Relaxed structures: Pmmn RuB2(100) on P-31m Ta2N(0001)

4 cells of RuB2(100) on 3 of Ta2N(0001), with [012] along [1-100]; the film is strained by −1.6% and −1.9% in the plane and +1.6% along its normal. The learned potential PET-MAD placed the film on the substrate, for up to three pairs of terminations. DFT then relaxed up to 6 Å on each side of the interface, with the rest of the substrate held and the rest of the film rigid, and the same atoms of each slab alone.

The interface (64 B, 27 N, 32 Ru and 54 Ta atoms), relaxed in r2SCAN+rVV10:
177
Lattice="0 9.1437 0 -7.9187 -4.5719 0 0 0 38.4" pbc="T T F"
N -5.278 -3.046 6.602
N -7.915 -1.525 6.599
N -7.917 1.526 6.602
N -2.638 1.526 6.602
N -5.276 3.047 6.599
N -2.636 7.619 6.599
Ta -6.176 -1.554 7.547
Ta -3.48 0.001 7.547
Ta -6.178 1.562 7.549
Ta -0.899 1.562 7.549
Ta -3.537 3.018 7.547
Ta -6.119 4.573 7.547
Ta -0.84 4.573 7.547
Ta -3.538 6.134 7.549
Ta -0.897 7.59 7.547
N -7.916 -4.569 8.779
N -5.276 0.003 8.779
N -2.637 4.575 8.779
Ta -7.037 -3.045 9.966
Ta -4.398 -1.527 9.962
Ta -7.04 -0.001 9.963
Ta -1.761 -0.001 9.963
Ta -4.397 1.527 9.966
Ta -7.038 3.045 9.962
Ta -1.758 3.045 9.962
Ta -4.4 4.571 9.963
Ta -1.758 6.098 9.966
N -5.279 -3.046 11.203
N -2.64 -1.522 11.202
N -2.639 1.526 11.203
N -5.279 3.049 11.202
N 0 3.049 11.202
N 0 6.098 11.203
Ta -6.159 -1.524 12.456
Ta -3.519 0 12.456
Ta -6.159 1.524 12.456
Ta -0.88 1.524 12.456
Ta -3.52 3.048 12.456
Ta -6.159 4.572 12.456
Ta -0.88 4.572 12.456
Ta -3.52 6.096 12.456
Ta -0.88 7.62 12.456
N -5.279 0 13.669
N 0 0 13.669
N -2.64 4.572 13.669
Ta -7.021 -3.059 14.875
Ta -4.391 -1.546 14.857
Ta -7.028 -0.013 14.885
Ta -1.752 -0.024 14.874
Ta -4.385 1.517 14.88
Ta -7.037 3.038 14.883
Ta -1.758 3.05 14.873
Ta -4.392 4.543 14.89
Ta -1.739 6.082 14.886
N -7.887 -1.516 16.111
N -2.658 1.502 16.106
N -5.254 3.051 16.148
N -5.282 6.077 16.117
N -0.015 6.079 16.146
N -2.623 7.611 16.113
Ta -6.152 1.52 17.334
Ta -0.863 1.496 17.273
Ta -3.496 6.061 17.306
Ta -6.127 -1.548 17.395
Ta -3.525 -0.034 17.378
Ta -3.475 2.993 17.433
Ta -0.848 4.513 17.429
Ta -6.184 4.563 17.399
Ta -0.864 7.638 17.396
N -5.259 -0.031 18.589
N -0.064 0.102 18.631
N -2.626 4.559 18.601
Ta -4.521 4.639 19.646
Ta -1.735 6.228 19.641
Ta -7.267 -2.717 19.747
Ta -1.964 0.364 19.73
Ta -4.589 1.641 19.739
Ta -7.027 0.193 19.759
Ta -4.367 -1.563 19.896
Ta -7.132 3.212 19.942
Ta -1.936 3.353 20.267
B -5.335 3.1 21.539
B -0.008 6.164 21.538
B -5.937 -1.635 21.608
B -3.505 -0.251 21.62
B -3.773 3.976 21.696
B -1.549 5.254 21.694
Ru -5.66 5.275 21.867
Ru -1.724 7.543 21.862
B -7.464 -2.688 22.005
B -1.818 0.577 21.965
Ru -7.714 -0.593 22.073
Ru -3.542 1.814 22.055
Ru -6.187 1.578 23.006
Ru -4.217 -1.824 23.099
B -6.325 3.69 23.115
B -0.028 7.324 23.112
B -5.962 -0.638 23.209
B -4.374 0.28 23.201
Ru -2.22 3.846 23.207
B -3.985 5.088 23.193
B -2.403 5.998 23.192
Ru -0.213 0.381 23.351
B -1.959 1.63 23.385
B -0.43 2.516 23.401
B -7.765 1.607 24.608
B -5.419 2.96 24.607
B -5.784 -1.813 24.657
B -3.447 -0.463 24.656
B -3.839 3.885 24.67
Ru -5.572 5.098 24.72
B -1.436 5.268 24.669
Ru -1.625 7.378 24.719
B -7.345 -2.747 24.763
Ru -7.55 -0.611 24.808
B -1.856 0.423 24.756
Ru -3.606 1.667 24.798
Ru -4.169 -1.91 26.107
Ru -6.157 1.532 26.084
B -7.915 2.731 26.124
B -6.32 3.652 26.127
Ru -2.2 3.819 26.117
B -3.959 5.02 26.138
B -2.362 5.943 26.138
B -5.926 -0.69 26.154
B -4.35 0.222 26.153
Ru -0.211 0.372 26.181
B -1.975 1.601 26.174
B -0.395 2.515 26.178
B -7.371 -2.763 27.605
B -5.793 -1.85 27.605
Ru -7.545 -0.637 27.603
B -3.412 -0.477 27.605
B -1.833 0.436 27.605
B -7.772 1.579 27.605
Ru -3.586 1.649 27.603
B -5.391 2.952 27.605
B -3.813 3.865 27.605
Ru -5.566 5.078 27.603
B -1.432 5.238 27.605
Ru -1.606 7.364 27.603
Ru -4.17 -1.914 29.008
Ru -0.211 0.372 29.008
Ru -6.15 1.515 29.008
Ru -2.191 3.801 29.008
B -5.92 -0.698 29.059
B -4.346 0.21 29.059
B -1.961 1.588 29.059
B -0.387 2.496 29.059
B -7.9 2.731 29.059
B -6.326 3.639 29.059
B -3.941 5.017 29.059
B -2.366 5.925 29.059
B -7.346 -2.776 30.53
B -5.796 -1.879 30.531
B -3.387 -0.49 30.53
B -1.836 0.407 30.531
B -7.776 1.55 30.531
B -5.366 2.939 30.53
B -3.816 3.836 30.531
B -1.407 5.225 30.53
Ru -7.534 -0.659 30.562
Ru -3.575 1.627 30.562
Ru -5.555 5.056 30.562
Ru -1.595 7.342 30.562
Ru -4.176 -1.907 31.781
Ru -0.216 0.379 31.781
Ru -6.156 1.522 31.781
Ru -2.196 3.808 31.781
B -5.877 -0.659 31.867
B -4.407 0.187 31.862
B -1.918 1.627 31.867
B -0.448 2.473 31.862
B -7.857 2.77 31.867
B -6.387 3.616 31.862
B -3.897 5.056 31.867
B -2.427 5.902 31.862

The strained slab of Pmmn RuB2(100) alone (64 B and 32 Ru atoms), relaxed in r2SCAN+rVV10:
96
Lattice="0 9.1437 0 -7.9187 -4.5719 0 0 0 23.04" pbc="T T F"
B -7.32 -2.76 6.498
B -5.839 -1.904 6.502
B -3.36 -0.474 6.498
B -1.879 0.382 6.502
B -7.818 1.525 6.502
B -5.34 2.955 6.498
B -3.859 3.811 6.502
B -1.381 5.241 6.498
Ru -7.545 -0.66 6.657
Ru -3.586 1.627 6.656
Ru -5.566 5.055 6.656
Ru -1.606 7.341 6.656
Ru -4.159 -1.952 7.788
Ru -0.2 0.334 7.788
Ru -6.139 1.477 7.788
Ru -2.18 3.763 7.788
B -5.907 -0.713 7.869
B -4.355 0.182 7.871
B -1.948 1.573 7.869
B -0.395 2.468 7.871
B -7.887 2.716 7.869
B -6.334 3.611 7.871
B -3.927 5.002 7.869
B -2.375 5.897 7.871
B -7.358 -2.81 9.32
B -5.773 -1.894 9.321
B -3.399 -0.524 9.32
B -1.814 0.392 9.321
B -7.753 1.535 9.321
B -5.379 2.905 9.32
B -3.794 3.821 9.321
B -1.419 5.19 9.32
Ru -7.53 -0.679 9.397
Ru -3.57 1.607 9.397
Ru -5.55 5.036 9.397
Ru -1.591 7.322 9.397
Ru -4.147 -1.967 10.773
B -5.905 -0.754 10.787
B -4.321 0.163 10.787
Ru -0.188 0.319 10.773
Ru -6.127 1.462 10.773
B -1.946 1.532 10.787
B -0.361 2.449 10.787
B -7.885 2.675 10.787
B -6.3 3.592 10.787
Ru -2.167 3.748 10.773
B -3.925 4.961 10.787
B -2.341 5.878 10.787
B -7.345 -2.822 12.242
B -5.767 -1.909 12.241
Ru -7.519 -0.696 12.239
B -3.385 -0.536 12.242
B -1.807 0.377 12.241
B -7.746 1.52 12.241
Ru -3.56 1.59 12.239
B -5.365 2.893 12.242
B -3.787 3.806 12.241
Ru -5.54 5.019 12.239
B -1.406 5.179 12.242
Ru -1.58 7.305 12.239
Ru -4.144 -1.973 13.645
Ru -0.185 0.313 13.645
Ru -6.124 1.456 13.645
Ru -2.165 3.742 13.645
B -5.895 -0.757 13.696
B -4.32 0.151 13.696
B -1.935 1.529 13.696
B -0.361 2.437 13.696
B -7.874 2.672 13.696
B -6.3 3.58 13.696
B -3.915 4.958 13.696
B -2.341 5.866 13.696
B -7.32 -2.835 15.166
B -5.77 -1.938 15.167
Ru -7.508 -0.718 15.199
B -3.361 -0.549 15.166
B -1.81 0.348 15.167
B -7.75 1.491 15.167
Ru -3.549 1.568 15.199
B -5.34 2.88 15.166
B -3.79 3.777 15.167
Ru -5.529 4.997 15.199
B -1.381 5.166 15.166
Ru -1.569 7.282 15.199
Ru -4.15 -1.966 16.418
Ru -0.191 0.32 16.418
Ru -6.13 1.463 16.418
Ru -2.17 3.749 16.418
B -5.851 -0.718 16.504
B -4.381 0.128 16.499
B -1.892 1.567 16.504
B -0.422 2.414 16.499
B -7.831 2.711 16.504
B -6.361 3.557 16.499
B -3.871 4.996 16.504
B -2.401 5.843 16.499
